Relaxed point defects in CdSnSb2 (I-42d)

Each is one defect in a periodic cell, named by the atoms that it adds and removes. Nearby atoms may have rearranged, and its site needn't be the most stable one. Unless it was free, the lattice is the bulk crystal's, which may come from another functional.

One interstitial Fe atom (Cd12FeSb24Sn12, charge +2, atomic moments summing to 3.6 μB), loosely relaxed in r2SCAN+rVV10:
49
Lattice="3.2653 -9.7959 -6.4522 3.2653 9.7959 -6.4522 9.7959 -3.2653 6.4522" pbc="T T T"
Cd 6.539 0.019 -12.875
Sn 9.778 -0.009 -9.691
Cd 6.545 3.267 -9.651
Cd 6.528 -3.24 -9.645
Sb 8.159 -1.633 -8.053
Sb 4.891 1.654 -8.051
Sb 4.918 -4.867 -8.034
Sn 6.523 0.001 -6.451
Cd 9.776 3.226 -6.474
Sn 6.524 -6.543 -6.442
Cd 9.799 -3.23 -6.448
Sn 13.035 -0.007 -6.448
Cd 3.341 3.314 -6.437
Sb 8.144 -4.848 -4.875
Sb 4.852 -1.62 -4.862
Sb 4.878 -8.151 -4.818
Sb 14.727 -4.858 -4.786
Sb 11.391 -1.613 -4.812
Sb 8.16 1.629 -4.828
Sb 4.886 4.97 -4.82
Sn 6.533 3.292 -3.253
Cd 9.658 -6.471 -3.209
Sn 6.502 -3.234 -3.226
Sn 13.043 -3.236 -3.217
Cd 3.293 0.029 -3.241
Cd 9.774 0.014 -3.223
Cd 9.79 6.535 -3.223
Sb 11.45 -4.968 -1.657
Sb 11.394 -11.47 -1.581
Sb 8.146 -8.18 -1.617
Sb 4.902 -4.902 -1.604
Sb 1.613 -1.571 -1.622
Sb 8.201 -1.619 -1.554
Sb 4.899 1.653 -1.636
Sb 11.401 1.651 -1.595
Sb 8.143 4.933 -1.613
Cd 13.039 -6.55 0.019
Sn 9.754 -3.418 -0.016
Sn 3.271 -3.234 -0.038
Cd 6.463 -0.014 -0.009
Sn 9.805 3.364 0.028
Fe 9.875 0.169 0.151
Sb 11.328 -1.602 1.547
Sb 11.447 -8.212 1.617
Sb 4.901 -1.644 1.629
Sb 8.146 1.637 1.614
Sb 8.08 -4.959 1.651
Sn 9.858 -6.518 3.187
Sn 9.768 0.016 3.338

One interstitial Fe atom (Cd12FeSb24Sn12, charge +4, atomic moments summing to 3.6 μB), loosely relaxed in r2SCAN+rVV10:
49
Lattice="3.2653 -9.7959 -6.4522 3.2653 9.7959 -6.4522 9.7959 -3.2653 6.4522" pbc="T T T"
Cd 6.533 -3.246 -9.686
Sn 9.802 -0.014 -9.676
Sb 4.951 -4.868 -8.056
Sb 8.154 -1.642 -8.088
Sb 4.94 1.658 -8.073
Cd 9.804 -3.217 -6.478
Cd 9.791 3.204 -6.497
Sn 6.541 -6.53 -6.418
Sn 6.56 0.006 -6.445
Sn 13.033 -0.022 -6.41
Cd 3.383 3.283 -6.443
Sb 8.201 -4.845 -4.883
Sb 4.864 -1.623 -4.904
Sb 4.907 -8.176 -4.842
Sb 14.746 -4.838 -4.809
Sb 11.389 -1.646 -4.802
Sb 8.193 1.635 -4.826
Sb 4.903 4.962 -4.847
Sn 6.478 -3.267 -3.269
Cd 3.299 0.027 -3.275
Cd 3.318 -6.543 -3.228
Cd 9.706 -6.508 -3.228
Sn 13.07 -3.24 -3.196
Cd 9.781 -0.007 -3.216
Sn 6.541 3.29 -3.247
Sb 11.467 -4.977 -1.669
Sb 1.634 -1.582 -1.661
Sb 4.876 1.665 -1.667
Sb 11.366 -11.506 -1.566
Sb 8.19 -8.189 -1.63
Sb 4.916 -4.909 -1.613
Sb 8.153 4.947 -1.639
Sb 8.197 -1.669 -1.542
Sb 11.389 1.637 -1.544
Cd 13.048 -6.583 -0.004
Sn 9.78 -3.449 0.018
Sn 3.286 -3.228 -0.037
Cd 0.045 0.005 0.002
Cd 6.444 0.012 -0.03
Fe 9.758 0.056 -0.029
Sn 9.793 3.391 0.042
Sb 11.322 -1.563 1.522
Sb 11.465 -8.221 1.61
Sb 8.084 -4.998 1.641
Sb 4.925 -1.633 1.607
Sb 8.211 1.579 1.588
Sn 9.86 -6.555 3.199
Cd 6.537 -3.273 3.196
Sn 9.774 -0.03 3.398

One interstitial Fe atom (Cd12FeSb24Sn12, atomic moments summing to 3.4 μB), loosely relaxed in r2SCAN+rVV10:
49
Lattice="3.2653 -9.7959 -6.4522 3.2653 9.7959 -6.4522 9.7959 -3.2653 6.4522" pbc="T T T"
Cd 6.504 -3.242 -9.705
Sn 9.778 -0.02 -9.7
Sb 4.939 -4.905 -8.07
Sb 8.136 -1.648 -8.072
Sb 4.9 1.677 -8.134
Sn 6.565 -6.54 -6.451
Cd 3.295 -3.3 -6.45
Cd 9.766 -3.312 -6.493
Sn 6.476 0.005 -6.505
Cd 3.322 3.194 -6.399
Sb 4.891 -8.159 -4.854
Sb 14.707 -4.876 -4.881
Sb 11.417 -1.657 -4.92
Sb 8.131 1.684 -4.945
Sb 4.873 4.928 -4.852
Sb 8.162 -4.879 -4.82
Sb 4.897 -1.645 -4.847
Cd 9.773 0.028 -3.445
Cd 3.278 -6.49 -3.295
Sn 13.062 -3.249 -3.28
Sn 6.521 3.276 -3.279
Sn 6.633 -3.142 -3.16
Cd 9.67 -6.504 -3.133
Cd 3.351 -0.121 -3.099
Sn 12.934 3.134 -3.148
Sb 11.499 -4.968 -1.679
Sb 4.924 -4.876 -1.696
Sb 8.152 4.989 -1.739
Sb 11.429 -11.471 -1.63
Sb 8.114 -8.197 -1.571
Sb 1.582 -1.693 -1.634
Sb 4.933 1.634 -1.624
Sb 8.366 -1.436 -1.482
Sb 11.217 1.409 -1.449
Sn 3.272 -3.29 -0.06
Sn 9.721 3.369 -0.053
Sn 9.833 -9.803 -0.025
Cd 6.533 -6.442 -0.034
Sn 9.878 -3.36 -0.033
Cd 0.044 -0.003 -0.025
Cd 6.531 0.077 0.05
Fe 9.801 -0.032 0.539
Sb 11.41 -8.136 1.61
Sb 8.19 -4.906 1.614
Sb 11.528 -1.778 1.65
Sb 4.886 -1.612 1.554
Sb 8.133 1.757 1.656
Cd 6.562 -3.209 3.102
Sn 9.827 -0.032 3.25

One interstitial Fe atom (Cd12FeSb24Sn12, charge -2, atomic moments summing to 2.1 μB), relaxed in r2SCAN+rVV10:
49
Lattice="3.2653 -9.7959 -6.4522 3.2653 9.7959 -6.4522 9.7959 -3.2653 6.4522" pbc="T T T"
Cd 6.491 -3.265 -9.716
Sn 9.793 -0.051 -9.696
Sb 8.085 -1.619 -8.063
Sb 4.806 1.733 -8.106
Sb 4.894 -4.848 -8.02
Sn 6.386 0.027 -6.514
Sn 13.057 -0.009 -6.461
Sn 6.531 -6.49 -6.442
Cd 9.643 -3.351 -6.443
Sb 8.098 1.684 -4.98
Sb 4.9 -8.183 -4.857
Sb 14.691 -4.869 -4.903
Sb 5.041 -1.829 -4.877
Sb 11.369 -1.681 -4.927
Sb 4.866 4.928 -4.9
Sb 8.166 -4.995 -4.731
Cd 9.66 -0.051 -3.463
Cd 3.273 -6.524 -3.283
Sn 13.045 -3.252 -3.28
Sn 6.531 3.321 -3.296
Cd 9.823 -6.708 -3.235
Cd 3.514 -0.312 -3.169
Sn 12.907 3.063 -3.074
Sn 6.89 -3.054 -3.025
Sb 4.945 -4.83 -1.8
Sb 4.789 1.727 -1.755
Sb 8.095 5.143 -1.804
Sb 11.437 -4.989 -1.742
Sb 1.61 -1.689 -1.673
Sb 11.418 -11.455 -1.622
Sb 8.108 -8.178 -1.579
Sb 11.016 1.398 -1.406
Sb 8.607 -1.081 -1.086
Cd 6.478 -6.397 -0.067
Sn 3.283 -3.306 -0.105
Cd 0.046 -0.011 -0.052
Sn 9.626 3.483 -0.107
Cd 12.994 -6.501 0.004
Sn 9.865 -3.361 -0.043
Cd 6.33 0.253 -0.027
Cd 12.979 -0.064 0.12
Fe 10.183 0.03 0.746
Sb 4.898 -1.596 1.496
Sb 8.22 1.664 1.52
Sb 11.406 -8.152 1.622
Sb 8.232 -4.976 1.603
Sb 11.597 -1.979 1.713
Cd 6.633 -3.189 3.014
Sn 9.948 -0.117 3.299

One interstitial Fe atom (Cd12FeSb24Sn12, charge -4), loosely relaxed in r2SCAN+rVV10:
49
Lattice="3.2653 -9.7959 -6.4522 3.2653 9.7959 -6.4522 9.7959 -3.2653 6.4522" pbc="T T T"
Cd 6.501 -3.227 -9.762
Sn 9.847 -0.082 -9.696
Cd 6.508 3.223 -9.686
Sb 8.113 -1.634 -8.058
Sb 4.755 1.713 -8.035
Sb 5 -4.701 -7.857
Sn 6.397 0.019 -6.511
Cd 9.666 -3.316 -6.36
Sn 13.067 -0.101 -6.446
Sn 6.553 -6.448 -6.337
Cd 3.221 -3.224 -6.276
Sb 4.816 4.937 -4.989
Sb 14.696 -4.801 -4.938
Sb 8.057 1.676 -4.908
Sb 4.907 -8.213 -4.827
Sb 5.072 -1.768 -4.783
Sb 11.293 -1.6 -4.78
Sb 8.274 -5.037 -4.646
Cd 9.941 -6.958 -3.358
Sn 13.022 -3.269 -3.263
Cd 3.394 -0.163 -3.309
Sn 6.543 3.483 -3.31
Cd 9.581 0.03 -3.221
Sn 6.946 -3.048 -2.95
Sn 12.864 2.949 -2.987
Sb 11.573 -5.242 -1.852
Sb 4.629 1.916 -1.909
Sb 8.095 5.4 -1.885
Sb 4.957 -4.855 -1.791
Sb 11.575 -11.303 -1.723
Sb 1.638 -1.702 -1.747
Sb 8.155 -8.209 -1.571
Sb 10.991 1.354 -1.127
Sb 8.636 -1.134 -0.812
Cd 6.191 0.301 -0.364
Sn 9.823 -3.687 -0.23
Sn 9.59 3.639 -0.21
Sn 3.295 -3.286 -0.123
Cd 0.083 0.007 -0.135
Cd 6.432 -6.479 -0.047
Cd 12.89 -0.248 0.283
Fe 10.178 -0.03 0.785
Sb 8.238 1.528 1.174
Sb 4.962 -1.53 1.395
Sb 8.199 -5.108 1.623
Sb 11.247 -2.117 1.642
Sb 11.381 -8.209 1.655
Cd 6.792 -3.069 2.914
Sn 10.092 0.174 3.247

One interstitial Fe atom (Cd12FeSb24Sn12, charge -3, atomic moments summing to 1.5 μB), relaxed in r2SCAN+rVV10:
49
Lattice="3.2653 -9.7959 -6.4522 3.2653 9.7959 -6.4522 9.7959 -3.2653 6.4522" pbc="T T T"
Cd 6.462 -3.27 -9.717
Sn 9.805 -0.089 -9.697
Sb 8.067 -1.623 -8.055
Sb 4.785 1.731 -8.088
Sb 4.91 -4.849 -7.971
Sn 6.369 0.027 -6.495
Sn 6.55 -6.474 -6.396
Cd 3.253 -3.275 -6.354
Cd 9.631 -3.308 -6.391
Sn 13.024 -0.074 -6.448
Sb 4.913 -8.213 -4.857
Sb 14.705 -4.832 -4.915
Sb 8.082 1.651 -4.913
Sb 4.858 4.953 -4.927
Sb 5.044 -1.809 -4.812
Sb 11.303 -1.645 -4.809
Sb 8.192 -4.987 -4.683
Cd 9.857 -6.794 -3.299
Cd 3.286 -6.558 -3.268
Sn 13.032 -3.273 -3.261
Cd 3.44 -0.177 -3.267
Cd 9.552 -0.075 -3.268
Sn 6.553 3.408 -3.298
Sn 6.926 -3.025 -2.967
Sn 12.937 3.022 -3.048
Sb 11.56 -5.171 -1.796
Sb 4.968 -4.847 -1.79
Sb 4.742 1.822 -1.819
Sb 8.072 5.304 -1.845
Sb 11.454 -11.415 -1.661
Sb 1.639 -1.675 -1.717
Sb 8.12 -8.201 -1.594
Sb 11.025 1.482 -1.366
Sb 8.627 -1.083 -0.83
Sn 9.853 -3.573 -0.157
Cd 6.265 0.287 -0.169
Cd 6.442 -6.482 -0.056
Sn 3.296 -3.293 -0.12
Cd 0.058 -0.008 -0.097
Sn 9.587 3.602 -0.147
Cd 12.96 -0.065 0.13
Fe 10.246 0.122 0.753
Sb 4.934 -1.569 1.447
Sb 8.226 1.636 1.374
Sb 11.394 -8.208 1.627
Sb 8.213 -5.095 1.618
Sb 11.476 -2.013 1.576
Cd 6.713 -3.161 2.943
Sn 10.003 -0.08 3.253

One interstitial Fe atom (Cd12FeSb24Sn12, charge -1, atomic moments summing to 2.9 μB), loosely relaxed in r2SCAN+rVV10:
49
Lattice="3.2653 -9.7959 -6.4522 3.2653 9.7959 -6.4522 9.7959 -3.2653 6.4522" pbc="T T T"
Cd 6.501 -3.217 -9.741
Sn 9.795 -0.029 -9.695
Sb 4.965 -4.913 -8.095
Sb 8.097 -1.609 -8.069
Sb 4.855 1.746 -8.108
Sn 6.576 -6.536 -6.452
Cd 3.293 -3.303 -6.508
Cd 9.704 -3.279 -6.464
Sn 6.433 0.048 -6.504
Sb 8.112 1.729 -4.962
Sb 4.909 -8.172 -4.862
Sb 14.709 -4.818 -4.897
Sb 4.949 -1.72 -4.873
Sb 11.408 -1.637 -4.918
Sb 4.863 4.942 -4.888
Sb 8.201 -4.945 -4.795
Cd 9.733 0.036 -3.478
Cd 3.261 -6.5 -3.334
Sn 13.068 -3.213 -3.273
Sn 6.519 3.329 -3.281
Cd 9.742 -6.629 -3.165
Sn 6.715 -3.156 -3.133
Cd 3.461 -0.221 -3.075
Sn 12.847 3.002 -3.08
Sb 8.104 5.141 -1.801
Sb 11.493 -4.968 -1.723
Sb 4.918 -4.882 -1.745
Sb 1.572 -1.731 -1.702
Sb 11.404 -11.491 -1.603
Sb 4.948 1.659 -1.639
Sb 8.107 -8.194 -1.549
Sb 8.418 -1.376 -1.405
Sb 10.936 1.31 -1.264
Sn 3.27 -3.286 -0.105
Cd 0.096 -0.016 -0.067
Sn 9.64 3.519 -0.077
Sn 9.841 -9.789 -0.008
Cd 6.536 -6.38 -0.032
Sn 9.896 -3.376 -0.025
Cd 13.009 -0.053 0.094
Cd 6.534 0.147 0.069
Fe 9.856 -0.159 0.65
Sb 4.885 -1.589 1.503
Sb 11.422 -8.104 1.595
Sb 8.253 -4.934 1.634
Sb 8.253 1.745 1.631
Sb 11.576 -1.881 1.715
Cd 6.603 -3.177 3.013
Sn 9.856 -0.107 3.296

One interstitial Fe atom (Cd12FeSb24Sn12, charge +1, atomic moments summing to 2.9 μB), relaxed in r2SCAN+rVV10:
49
Lattice="3.2653 -9.7959 -6.4522 3.2653 9.7959 -6.4522 9.7959 -3.2653 6.4522" pbc="T T T"
Cd 6.511 -3.235 -9.688
Sn 9.768 -0.001 -9.701
Sb 4.934 -4.897 -8.074
Sb 8.129 -1.623 -8.071
Sb 4.873 1.679 -8.073
Cd 3.294 -9.756 -6.463
Sn 6.555 -6.541 -6.454
Cd 9.79 -3.223 -6.483
Sn 6.496 0.02 -6.469
Sn 13.057 -0.004 -6.454
Cd 9.764 3.257 -6.462
Cd 3.289 -3.322 -6.428
Cd 3.282 3.254 -6.4
Sb 8.169 -4.846 -4.87
Sb 4.861 -1.619 -4.852
Sb 4.881 -8.131 -4.834
Sb 14.724 -4.837 -4.836
Sb 11.389 -1.61 -4.833
Sb 8.151 1.632 -4.841
Sb 4.872 4.947 -4.842
Sn 6.529 3.301 -3.268
Cd 3.266 -6.51 -3.22
Cd 9.64 -6.462 -3.154
Sn 6.539 -3.211 -3.221
Sn 13.049 -3.235 -3.244
Cd 3.325 -0.021 -3.153
Cd 9.771 0.015 -3.233
Sn 13.02 3.209 -3.205
Sb 11.497 -4.987 -1.66
Sb 8.142 4.99 -1.685
Sb 11.413 -11.439 -1.62
Sb 8.121 -8.186 -1.591
Sb 4.91 -4.891 -1.628
Sb 1.589 -1.621 -1.632
Sb 4.947 1.642 -1.618
Sb 8.243 -1.62 -1.517
Sb 11.333 1.596 -1.496
Sn 9.817 -3.439 -0.016
Sn 3.259 -3.249 -0.046
Cd 6.544 0.016 0.031
Sn 9.758 3.415 -0.014
Fe 9.765 0.056 0.425
Sb 11.422 -8.175 1.625
Sb 8.108 -4.946 1.639
Sb 11.408 -1.717 1.599
Sb 4.885 -1.614 1.591
Sb 8.12 1.757 1.629
Cd 6.549 -3.21 3.162
Sn 9.786 0.013 3.245

One interstitial Fe atom (Cd12FeSb24Sn12, charge +3, atomic moments summing to 3 μB), loosely relaxed in r2SCAN+rVV10:
49
Lattice="3.2653 -9.7959 -6.4522 3.2653 9.7959 -6.4522 9.7959 -3.2653 6.4522" pbc="T T T"
Cd 6.525 -3.24 -9.665
Sn 9.778 -0.006 -9.67
Sb 8.137 -1.627 -8.064
Sb 4.897 1.669 -8.063
Sb 4.931 -4.848 -8.03
Cd 9.788 -3.237 -6.477
Cd 9.773 3.237 -6.495
Cd 3.275 -9.769 -6.435
Sn 6.523 -6.527 -6.413
Sn 6.514 0.011 -6.438
Sn 13.034 -0.007 -6.425
Cd 3.32 3.311 -6.448
Sb 8.165 -4.838 -4.871
Sb 4.869 -1.638 -4.864
Sb 4.877 -8.158 -4.823
Sb 14.728 -4.844 -4.8
Sb 11.389 -1.643 -4.832
Sb 8.159 1.65 -4.847
Sb 4.876 4.948 -4.827
Cd 9.77 0.005 -3.275
Cd 3.276 -6.523 -3.213
Cd 9.679 -6.486 -3.219
Sn 6.526 -3.227 -3.198
Sn 13.044 -3.238 -3.199
Cd 3.312 0.002 -3.232
Sn 6.526 3.284 -3.233
Sb 11.435 -4.957 -1.655
Sb 11.378 -11.471 -1.586
Sb 8.164 -8.175 -1.621
Sb 4.891 -4.895 -1.617
Sb 1.622 -1.571 -1.62
Sb 11.366 1.639 -1.614
Sb 4.876 1.659 -1.632
Sb 8.155 4.931 -1.626
Sb 8.225 -1.591 -1.544
Cd 13.031 -6.538 0.017
Sn 9.758 -3.403 0.018
Sn 3.264 -3.24 -0.014
Cd 6.442 -0.008 -0.011
Sn 9.794 3.359 0.049
Fe 9.885 0.136 0.136
Sb 11.444 -8.192 1.614
Sb 8.08 -4.973 1.645
Sb 4.9 -1.637 1.629
Sb 11.35 -1.595 1.569
Sb 8.162 1.601 1.612
Sn 9.848 -6.523 3.219
Cd 6.529 -3.265 3.216
Sn 9.783 0.011 3.373

One interstitial Co atom (Cd12CoSb24Sn12, charge +3, atomic moments summing to 3.1 μB), relaxed in r2SCAN+rVV10:
49
Lattice="3.2653 -9.7959 -6.4522 3.2653 9.7959 -6.4522 9.7959 -3.2653 6.4522" pbc="T T T"
Cd 6.516 -3.248 -9.645
Sb 4.918 -4.923 -8.072
Sb 8.217 -1.686 -8.073
Sb 4.996 1.6 -8.082
Sn 6.55 -6.555 -6.453
Cd 9.766 3.179 -6.48
Cd 3.299 -3.337 -6.443
Cd 9.863 -3.256 -6.437
Sn 6.599 -0.052 -6.441
Sn 13.033 -0.029 -6.418
Cd 3.527 3.222 -6.4
Sb 8.136 -4.819 -4.886
Sb 4.819 -1.584 -4.881
Sb 4.902 -8.175 -4.843
Sb 14.737 -4.859 -4.794
Sb 11.388 -1.623 -4.757
Sb 8.196 1.596 -4.791
Sb 4.932 4.997 -4.817
Cd 3.203 0.153 -3.375
Sn 6.455 -3.215 -3.254
Sn 6.543 -9.815 -3.243
Cd 3.327 -6.52 -3.232
Cd 9.647 -6.449 -3.225
Sn 13.057 -3.26 -3.184
Sn 6.552 3.282 -3.242
Cd 9.777 6.52 -3.248
Cd 9.818 0.025 -3.124
Sb 1.639 -1.546 -1.7
Sb 4.879 1.625 -1.691
Sb 11.362 -11.52 -1.564
Sb 8.176 -8.188 -1.623
Sb 11.472 -5.024 -1.648
Sb 4.917 -4.903 -1.603
Sb 8.19 4.894 -1.608
Sb 8.21 -1.722 -1.545
Sb 11.537 1.604 -1.492
Sn 3.286 -3.198 -0.068
Cd 6.498 0.016 -0.054
Co 9.658 0.246 -0.117
Sn 9.772 -3.496 0.009
Cd 0.042 -0.014 0.007
Sn 9.848 3.314 0.039
Sb 11.217 -1.485 1.406
Sb 11.453 -8.217 1.614
Sb 8.063 -5.007 1.647
Sb 4.946 -1.622 1.583
Sb 8.125 1.654 1.627
Sn 9.848 -6.541 3.19
Sn 9.702 -0.019 3.335

One interstitial Co atom (Cd12CoSb24Sn12, charge +1, atomic moments summing to 1.9 μB), loosely relaxed in r2SCAN+rVV10:
49
Lattice="3.2653 -9.7959 -6.4522 3.2653 9.7959 -6.4522 9.7959 -3.2653 6.4522" pbc="T T T"
Cd 6.563 3.246 -9.661
Cd 6.544 -3.252 -9.646
Sb 4.924 -4.864 -8.016
Sb 8.181 -1.641 -8.043
Sb 4.905 1.66 -8.046
Sn 6.556 -6.538 -6.44
Cd 3.25 -3.261 -6.422
Cd 9.825 -3.258 -6.445
Sn 6.54 -0.001 -6.448
Cd 3.341 3.278 -6.401
Sb 4.92 -8.164 -4.816
Sb 8.214 -4.912 -4.848
Sb 14.757 -4.852 -4.798
Sb 4.907 -1.649 -4.844
Sb 11.433 -1.624 -4.83
Sb 8.196 1.619 -4.839
Sb 4.92 4.943 -4.806
Sn 6.554 -9.816 -3.222
Cd 9.813 -6.539 -3.217
Sn 6.532 -3.316 -3.246
Sn 13.07 -3.243 -3.211
Cd 9.752 -0.06 -3.231
Cd 3.324 -0.006 -3.226
Sn 13.108 3.201 -3.189
Sn 6.567 3.262 -3.241
Sb 11.421 -11.471 -1.595
Sb 8.186 -8.163 -1.617
Sb 4.917 -4.935 -1.594
Sb 11.458 -4.933 -1.627
Sb 8.136 -1.676 -1.613
Sb 1.647 -1.617 -1.617
Sb 4.907 1.641 -1.632
Sb 11.353 1.578 -1.577
Sb 8.175 4.926 -1.622
Sn 9.812 -9.795 0.002
Cd 6.564 -6.553 -0.002
Sn 3.298 -3.254 -0.018
Sn 9.762 -3.349 -0.029
Cd 0.056 0.016 0.004
Cd 6.486 -0.042 -0.047
Sn 9.814 3.348 0.042
Co 10.489 0.736 0.867
Sb 11.474 -8.203 1.63
Sb 4.934 -1.653 1.633
Sb 11.417 -1.685 1.579
Sb 8.143 1.589 1.576
Sb 8.169 -4.97 1.653
Cd 6.57 -3.292 3.202
Sn 9.855 -0.042 3.325

One interstitial Co atom (Cd12CoSb24Sn12, charge -1, atomic moments summing to 1.8 μB), loosely relaxed in r2SCAN+rVV10:
49
Lattice="3.2653 -9.7959 -6.4522 3.2653 9.7959 -6.4522 9.7959 -3.2653 6.4522" pbc="T T T"
Cd 6.499 -3.258 -9.72
Sn 9.75 -0.057 -9.711
Sb 4.9 -4.878 -8.054
Sb 8.103 -1.656 -8.057
Sb 4.843 1.661 -8.131
Sn 6.528 -6.527 -6.463
Cd 9.657 -3.407 -6.456
Sn 6.391 -0.031 -6.492
Sn 12.981 -0.023 -6.465
Sn 6.527 6.428 -6.546
Sb 4.871 -8.179 -4.868
Sb 14.671 -4.905 -4.899
Sb 11.324 -1.71 -4.914
Sb 8.102 1.615 -4.94
Sb 4.832 4.887 -4.89
Sb 4.956 -1.794 -4.837
Sb 8.05 -4.918 -4.745
Cd 9.72 -0.036 -3.363
Cd 3.293 -6.521 -3.25
Sn 13.015 -3.282 -3.284
Sn 6.526 3.281 -3.303
Cd 9.734 -6.55 -3.244
Cd 3.456 -0.181 -3.182
Sn 6.866 -2.95 -2.995
Sb 4.972 -4.816 -1.792
Sb 11.459 -5.021 -1.699
Sb 11.382 1.586 -1.682
Sb 4.866 1.68 -1.684
Sb 8.136 4.986 -1.726
Sb 11.374 -11.459 -1.619
Sb 8.102 -8.183 -1.64
Sb 1.646 -1.629 -1.622
Sb 8.755 -1.01 -0.946
Cd 6.423 -6.504 -0.098
Sn 9.731 3.308 -0.097
Cd 13.027 -6.566 0.014
Sn 9.915 -3.368 -0.028
Cd 13.001 -0.07 -0.002
Cd 6.359 0.076 -0.023
Co 10.279 0.222 0.779
Sb 8.152 -4.947 1.523
Sb 4.842 -1.665 1.536
Sb 11.395 -8.204 1.601
Sb 8.101 1.678 1.559
Sb 11.535 -1.836 1.706
Cd 6.571 -3.241 3.079
Sn 9.797 -6.512 3.208
Sn 9.798 -0.016 3.299
Cd 9.79 -3.271 6.424

One interstitial Co atom (Cd12CoSb24Sn12, charge -3), relaxed in r2SCAN+rVV10:
49
Lattice="3.2653 -9.7959 -6.4522 3.2653 9.7959 -6.4522 9.7959 -3.2653 6.4522" pbc="T T T"
Cd 6.409 -3.11 -9.672
Sn 9.77 -0.047 -9.662
Sb 5.161 1.319 -8.291
Sb 8.28 -1.823 -8.038
Sb 4.941 -4.873 -7.944
Sn 13.041 -0.142 -6.464
Sn 6.565 -6.552 -6.395
Cd 3.258 -3.311 -6.35
Sn 6.658 -0.154 -6.412
Sn 6.316 6.493 -6.445
Cd 9.984 -3.313 -6.315
Cd 9.625 3.23 -6.275
Sb 4.281 4.832 -5.31
Sb 14.802 -4.754 -5.234
Sb 4.861 -8.208 -4.867
Sb 8.252 -4.955 -4.761
Sb 4.911 -1.671 -4.766
Sb 11.414 -1.574 -4.62
Sb 8.007 1.644 -4.639
Cd 3.339 -6.473 -3.256
Sn 13.08 -3.505 -3.328
Sn 6.263 3.565 -3.333
Sn 6.576 -3.321 -3.175
Sn 13.033 3.159 -3.187
Cd 3.394 0.011 -3.095
Cd 9.66 -6.654 -3.016
Cd 9.814 0.157 -2.987
Cd 9.919 6.644 -2.959
Sb 11.519 -10.902 -1.969
Sb 1.578 -1.577 -1.669
Sb 5.006 1.693 -1.55
Sb 8.205 4.867 -1.605
Sb 11.403 -5.005 -1.546
Sb 4.861 -4.879 -1.525
Sb 8.183 -1.664 -1.52
Sb 7.993 -8.219 -1.418
Sb 11.646 1.559 -1.284
Cd 13.086 -0.758 -0.271
Sn 9.732 -3.418 0.092
Cd 6.431 -0.137 0.097
Sn 9.485 3.157 0.208
Co 11.818 2.646 0.954
Sb 11.399 -8.23 1.6
Sb 4.809 -1.806 1.688
Sb 11.417 -1.825 1.687
Sb 8.033 -4.947 1.762
Sb 7.964 1.398 1.897
Sn 10.734 0.881 2.312
Cd 9.72 -2.888 6.038

One interstitial Co atom (Cd12CoSb24Sn12, charge -2, atomic moments summing to 1 μB), loosely relaxed in r2SCAN+rVV10:
49
Lattice="3.2653 -9.7959 -6.4522 3.2653 9.7959 -6.4522 9.7959 -3.2653 6.4522" pbc="T T T"
Cd 6.477 -3.26 -9.738
Sn 9.781 -0.062 -9.698
Sb 8.042 -1.601 -8.063
Sb 4.809 1.745 -8.11
Sb 4.913 -4.888 -8.048
Sn 6.354 0.032 -6.483
Sn 13.022 -0.031 -6.463
Sn 6.559 -6.492 -6.437
Cd 3.278 -3.286 -6.427
Cd 9.595 -3.286 -6.396
Sb 4.912 -8.187 -4.871
Sb 14.689 -4.807 -4.888
Sb 11.317 -1.633 -4.851
Sb 8.099 1.646 -4.932
Sb 4.851 4.929 -4.92
Sb 5.018 -1.806 -4.821
Sb 8.166 -4.984 -4.704
Cd 9.875 -6.771 -3.348
Cd 3.294 -6.517 -3.29
Sn 13.011 -3.24 -3.252
Cd 9.62 -0.034 -3.288
Sn 6.531 3.347 -3.3
Cd 3.427 -0.187 -3.235
Sn 12.937 3.017 -3.069
Sn 6.928 -2.995 -2.976
Sb 11.508 -5.123 -1.778
Sb 4.969 -4.814 -1.796
Sb 4.81 1.73 -1.752
Sb 8.026 5.239 -1.807
Sb 1.605 -1.684 -1.703
Sb 11.42 -11.436 -1.645
Sb 8.136 -8.181 -1.633
Sb 11.025 1.521 -1.333
Sb 8.745 -1.1 -0.824
Cd 6.443 -6.479 -0.096
Sn 9.857 -3.583 -0.07
Sn 3.277 -3.302 -0.119
Cd 0.054 -0.001 -0.076
Cd 6.332 0.166 -0.103
Sn 9.602 3.632 -0.123
Cd 12.965 -0.082 0.103
Co 10.3 0.136 0.759
Sb 8.311 1.615 1.361
Sb 4.891 -1.603 1.492
Sb 11.403 -8.179 1.598
Sb 8.164 -5.081 1.636
Sb 11.476 -1.969 1.609
Cd 6.64 -3.194 3.013
Sn 9.946 -0.12 3.248

One interstitial Co atom (Cd12CoSb24Sn12, atomic moments summing to 1.2 μB), loosely relaxed in r2SCAN+rVV10:
49
Lattice="3.2653 -9.7959 -6.4522 3.2653 9.7959 -6.4522 9.7959 -3.2653 6.4522" pbc="T T T"
Cd 6.497 -3.288 -9.644
Sb 5.199 1.463 -8.205
Sb 8.308 -1.79 -8.087
Sb 4.887 -4.891 -7.992
Sn 6.586 -6.546 -6.469
Cd 9.983 -3.374 -6.464
Sn 6.695 -0.15 -6.457
Cd 3.798 3.043 -6.473
Cd 3.255 -3.292 -6.349
Sb 4.902 -8.144 -4.868
Sb 14.761 -4.908 -4.859
Sb 8.085 -4.756 -4.875
Sb 11.465 -1.642 -4.846
Sb 4.781 -1.483 -4.844
Sb 8.24 1.605 -4.834
Sb 4.947 4.932 -4.8
Sb 11.152 -7.957 -4.68
Sn 6.528 -9.798 -3.258
Cd 3.299 -6.434 -3.341
Sn 13.112 -3.289 -3.252
Cd 3.099 0.235 -3.288
Sn 6.397 -3.168 -3.249
Cd 9.849 -0.026 -3.206
Sn 6.589 3.247 -3.246
Cd 9.5 -6.287 -3.05
Sn 12.818 3.167 -3.09
Sb 1.607 -1.648 -1.742
Sb 4.922 1.611 -1.654
Sb 8.312 4.834 -1.669
Sb 11.443 -11.487 -1.61
Sb 8.11 -8.187 -1.555
Sb 11.496 -4.961 -1.632
Sb 4.891 -4.914 -1.619
Sb 8.168 -1.656 -1.647
Sb 11.512 1.214 -1.316
Sn 9.829 -3.316 -0.076
Sn 3.259 -3.221 -0.063
Sn 9.844 -9.8 -0.012
Cd 6.54 -6.479 0.037
Cd 0.088 -0.04 -0.04
Cd 6.657 0.049 -0.013
Sn 9.797 3.221 0.084
Co 9.987 0.754 0.821
Sb 11.348 -1.419 1.36
Sb 4.913 -1.564 1.528
Sb 8.17 -4.856 1.62
Sb 11.325 -8.104 1.683
Cd 6.514 -3.189 3.135
Sn 9.679 0.116 3.299
